Relaxed surfaces of AgPaO3 (R-3c)

Miller indices refer to the conventional cell with roughly a = 5.8 Å, c = 15.1 Å. A slab's termination, or an adsorbate's site, needn't be the most stable one. Unless it was free, the lattice is the bulk crystal's, which may come from another functional.

A (10-14) slab (8 Ag, 24 O and 8 Pa atoms), relaxed in r2SCAN:
40
Lattice="5.822 0 0 0 8.4073 0 0 0 26.9833" pbc="T T F"
O 1.213 0.67 7.99
O 4.609 4.874 7.99
O 3.527 2.263 8.854
Ag 5.809 2.309 8.87
Ag 0.013 6.513 8.87
O 2.295 6.467 8.854
Pa 2.807 0.195 8.996
Pa 3.015 4.398 8.996
O 1.229 3.882 10.098
O 4.593 8.086 10.098
O 1.768 0.468 10.894
O 4.054 4.672 10.894
Ag 2.93 2.107 12.004
O 5.249 2.099 11.966
Pa 0.044 4.192 11.967
O 0.573 6.303 11.966
Ag 2.892 6.31 12.004
Pa 5.778 8.395 11.967
O 1.805 3.744 13.158
O 4.017 7.947 13.158
O 1.106 0.288 13.825
O 4.716 4.492 13.825
O 3.484 1.933 15.017
Ag 5.803 1.925 14.979
Pa 2.955 4.044 15.016
Ag 0.019 6.129 14.979
O 2.338 6.136 15.017
Pa 2.867 8.247 15.016
O 1.143 3.563 16.09
O 4.679 7.767 16.09
O 1.682 0.15 16.886
O 4.14 4.353 16.886
Pa 0.104 3.837 17.987
Pa 5.718 8.041 17.987
Ag 2.924 1.722 18.114
O 5.206 1.768 18.13
Ag 2.898 5.926 18.114
O 0.616 5.972 18.13
O 1.698 3.361 18.993
O 4.124 7.565 18.993

A (01-12) slab (6 Ag, 18 O and 6 Pa atoms), relaxed in r2SCAN:
30
Lattice="5.822 0 0 0 6.0653 0 0 0 28.0907" pbc="T T F"
O 3.645 3.505 8.018
Ag 5.716 3.142 8.177
O 1.278 1.829 9.265
O 1.317 4.891 9.314
Pa 2.873 3.346 9.822
Pa 5.796 0.269 9.944
O 4.235 1.627 10.379
O 4.456 4.777 10.524
Ag 2.972 0.407 11.95
O 2.246 3.37 11.93
Ag 5.784 3.437 11.933
O 0.7 0.375 11.973
O 4.621 2.243 13.581
O 4.115 5.267 13.597
Pa 0 0.477 14.045
Pa 2.911 3.509 14.045
O 1.707 1.752 14.494
O 1.201 4.776 14.509
Ag 2.85 0.546 16.141
O 5.122 0.579 16.117
Ag 0.038 3.582 16.157
O 3.576 3.649 16.16
O 1.366 2.242 17.567
O 1.587 5.391 17.711
Pa 0.026 0.684 18.147
Pa 2.949 3.673 18.268
O 4.505 2.128 18.777
O 4.544 5.19 18.826
Ag 0.106 3.877 19.914
O 2.177 3.514 20.072

A (11-20) slab (8 Ag, 24 O and 8 Pa atoms), relaxed in r2SCAN:
40
Lattice="6.0653 0 0 0.4768 8.3938 0 0 0 26.5405" pbc="T T F"
O 1.204 0.329 7.981
O 5.1 3.868 7.981
Ag 0.119 2.098 8.104
O 3.39 6.295 8.348
Pa 3.411 4.23 8.96
Pa 3.369 8.36 8.96
Ag 0.358 6.295 9.079
O 3.152 2.098 9.379
O 1.537 4.589 9.967
O 5.244 8.002 9.967
O 4.507 4.611 10.786
O 2.273 7.98 10.786
O 0.119 2.098 11.299
Ag 3.152 2.098 11.718
Pa 5.997 0.027 11.812
Pa 0.307 4.17 11.812
Ag 3.39 6.295 11.88
O 0.358 6.295 12.337
O 4.16 0.401 12.908
O 2.144 3.796 12.908
O 1.127 0.401 13.632
O 5.177 3.796 13.632
O 3.39 6.295 14.203
Pa 2.964 0.027 14.728
Pa 3.339 4.17 14.728
Ag 0.358 6.295 14.66
Ag 0.119 2.098 14.822
O 3.152 2.098 15.242
O 1.475 4.611 15.755
O 5.306 7.98 15.755
O 4.57 4.589 16.573
O 2.211 8.002 16.573
O 0.119 2.098 17.162
Ag 3.39 6.295 17.462
Pa 0.379 4.23 17.58
Pa 6.402 8.36 17.58
O 0.358 6.295 18.192
Ag 3.152 2.098 18.437
O 4.237 0.329 18.559
O 2.067 3.868 18.559

A (11-26) slab (24 Ag, 72 O and 24 Pa atoms), relaxed in r2SCAN:
120
Lattice="10.084 0 0 -3.3613 15.4123 0 0 0 26.9428" pbc="T T F"
Ag 3.246 0.144 8.282
O 2.675 5.02 8.319
Ag 6.608 7.85 8.282
O 6.036 12.726 8.319
O -0.17 4.066 8.386
O 3.191 11.772 8.386
O 0.661 1.111 8.475
O 4.023 8.818 8.475
O 5.621 5.928 8.576
O -1.102 13.634 8.576
Pa 1.575 3.151 8.716
Pa 4.936 10.857 8.716
Ag 8.201 2.854 8.838
Ag 1.478 10.561 8.838
O 3.421 2.19 9.036
Pa 3.657 6.748 9.016
O 6.782 9.897 9.036
Pa -3.066 14.454 9.016
O 6.48 1.708 9.125
O -0.243 9.414 9.125
Ag -0.041 6.068 9.691
Ag 3.32 13.774 9.691
O 1.987 7.07 10.324
O 8.005 7.172 10.276
O 5.349 14.776 10.324
O 1.283 14.878 10.276
Pa 5.141 1.695 10.558
Pa -1.582 9.401 10.558
Pa 6.643 5.545 10.661
Pa -0.079 13.251 10.661
O 1.355 3.549 10.814
O 4.741 6.743 10.818
O 4.717 11.255 10.814
O -1.981 14.449 10.818
O 5.379 3.89 10.907
O -1.344 11.596 10.907
O 8.393 4.301 11.091
O 1.67 12.007 11.091
Ag 1.786 1.009 11.749
Ag 5.147 8.715 11.749
Ag 3.271 4.55 11.759
Ag 6.633 12.257 11.759
O 6.719 1.147 12.028
O -0.003 8.854 12.028
O 3.812 1.806 12.276
O 7.173 9.512 12.276
O 9.7 1.644 12.383
O 2.977 9.35 12.383
Pa -0.093 3.799 12.475
Pa 1.673 7.621 12.488
Pa 3.268 11.506 12.475
Pa 5.034 15.327 12.488
O 0.319 5.925 12.632
O 3.68 13.631 12.632
O 6.519 5.97 12.797
O -0.204 13.676 12.797
O 3.287 6.376 13.247
O 6.648 14.082 13.247
Ag 6.661 2.926 13.481
Ag 8.465 6.945 13.462
Ag -0.062 10.632 13.481
Ag 1.743 14.651 13.462
O 1.755 3.494 13.696
O 5.116 11.2 13.696
O 8.607 3.901 14.146
O 1.884 11.607 14.146
O 4.723 3.945 14.311
O -1.999 11.651 14.311
Pa 3.369 2.25 14.455
Pa 5.135 6.071 14.468
Pa 6.73 9.956 14.455
Pa -1.588 13.777 14.468
O 2.065 0.52 14.56
O 5.426 8.226 14.56
O 7.953 0.358 14.667
O 1.23 8.065 14.667
O 5.045 1.017 14.915
O -1.677 8.723 14.915
Ag -0.105 1.155 15.194
Ag 1.771 5.32 15.184
Ag 3.256 8.861 15.194
Ag 5.132 13.026 15.184
O 6.733 5.569 15.852
O 0.011 13.275 15.852
O -0.337 5.981 16.036
O 3.025 13.687 16.036
O 0.301 3.127 16.124
O 3.687 6.322 16.129
O 3.662 10.833 16.124
O -3.036 14.028 16.129
Pa 8.483 4.325 16.281
Pa 1.76 12.032 16.281
Pa 6.624 0.469 16.385
Pa -0.099 8.175 16.385
O 3.055 2.801 16.618
O 6.416 10.507 16.618
O 7.121 2.698 16.667
O 0.398 10.405 16.667
Ag 5.083 3.802 17.252
Ag -1.639 11.508 17.252
O 5.285 0.456 17.818
O -1.438 8.162 17.818
Pa 1.385 3.122 17.926
O 1.621 7.68 17.907
Pa 4.747 10.828 17.926
O 4.983 15.386 17.907
Ag 6.925 7.016 18.105
Ag 0.202 14.722 18.105
Pa 3.467 6.719 18.227
Pa 6.828 14.426 18.227
O -0.579 3.942 18.366
O 2.782 11.648 18.366
O 1.019 1.053 18.468
O 4.381 8.759 18.468
O 2.367 4.85 18.624
O 5.212 5.805 18.557
O 5.728 12.557 18.624
O -1.511 13.511 18.557
Ag 8.518 2.021 18.661
Ag 1.796 9.727 18.661

A (01-12) slab (18 Ag, 54 O and 18 Pa atoms), relaxed in r2SCAN with the first 42 atoms held:
90
Lattice="6.0653 0 0 0 17.4659 0 0 0 28.0907" pbc="T T F"
Ag 3.629 0 11.947
O 0.596 0.603 11.947
O 3.629 2.308 11.947
Ag 0.596 2.911 11.947
Ag 3.629 5.822 11.947
O 0.596 6.425 11.947
O 3.629 8.13 11.947
Ag 0.596 8.733 11.947
Ag 3.629 11.644 11.947
O 0.596 12.247 11.947
O 3.629 13.951 11.947
Ag 0.596 14.555 11.947
O 5.554 4.065 13.61
O 2.521 4.668 13.61
O 5.554 9.887 13.61
O 2.521 10.49 13.61
O 5.554 15.709 13.61
O 2.521 16.312 13.61
Pa 0.715 0 14.045
Pa 3.748 2.911 14.045
Pa 0.715 5.822 14.045
Pa 3.748 8.733 14.045
Pa 0.715 11.644 14.045
Pa 3.748 14.555 14.045
O 4.975 1.154 14.48
O 1.942 1.757 14.48
O 4.975 6.976 14.48
O 1.942 7.579 14.48
O 4.975 12.798 14.48
O 1.942 13.401 14.48
Ag 3.867 0 16.144
Ag 0.834 2.911 16.144
O 3.867 3.514 16.144
O 0.834 5.219 16.144
Ag 3.867 5.822 16.144
Ag 0.834 8.733 16.144
O 3.867 9.336 16.144
O 0.834 11.04 16.144
Ag 3.867 11.644 16.144
Ag 0.834 14.555 16.144
O 3.867 15.158 16.144
O 0.834 16.862 16.144
Ag 1.93 4.302 7.281
Ag 4.986 4.331 7.273
Ag 1.953 16.046 7.273
Ag 4.963 16.075 7.281
O 3.469 2.994 7.63
O 0.434 5.684 7.639
O 3.467 14.693 7.639
O 0.437 17.383 7.63
O 2.284 7.127 9.487
O 5.235 7.662 9.507
O 2.202 12.714 9.507
O 5.317 13.25 9.487
O 2.312 1.115 9.655
O 5.345 1.796 9.655
Pa 0.485 0.051 9.784
Pa 3.518 2.86 9.784
Pa 0.463 5.842 9.764
Pa 3.495 14.535 9.764
Pa 3.514 8.695 9.866
Pa 0.481 11.682 9.866
O 1.713 9.92 10.235
O 4.745 10.457 10.235
O 1.73 4.167 10.276
O 4.765 4.698 10.273
O 1.732 15.679 10.273
O 4.762 16.21 10.276
O 2.731 1.199 17.843
O 5.763 1.712 17.843
O 5.766 7.616 17.916
O 2.733 12.761 17.916
O 2.766 7.104 17.952
O 5.799 13.272 17.952
Pa 3.999 2.961 18.243
Pa 0.951 5.774 18.156
Pa 4.006 8.801 18.172
Pa 0.973 11.576 18.172
Pa 3.983 14.603 18.156
Pa 0.967 17.416 18.243
O 2.194 4.232 18.599
O 5.303 4.757 18.574
O 2.271 15.62 18.574
O 5.227 16.145 18.599
O 2.291 9.976 18.716
O 5.323 10.401 18.716
O 1.003 0.103 20.383
O 4.035 2.808 20.383
Ag 2.527 1.443 20.731
Ag 5.56 1.468 20.731
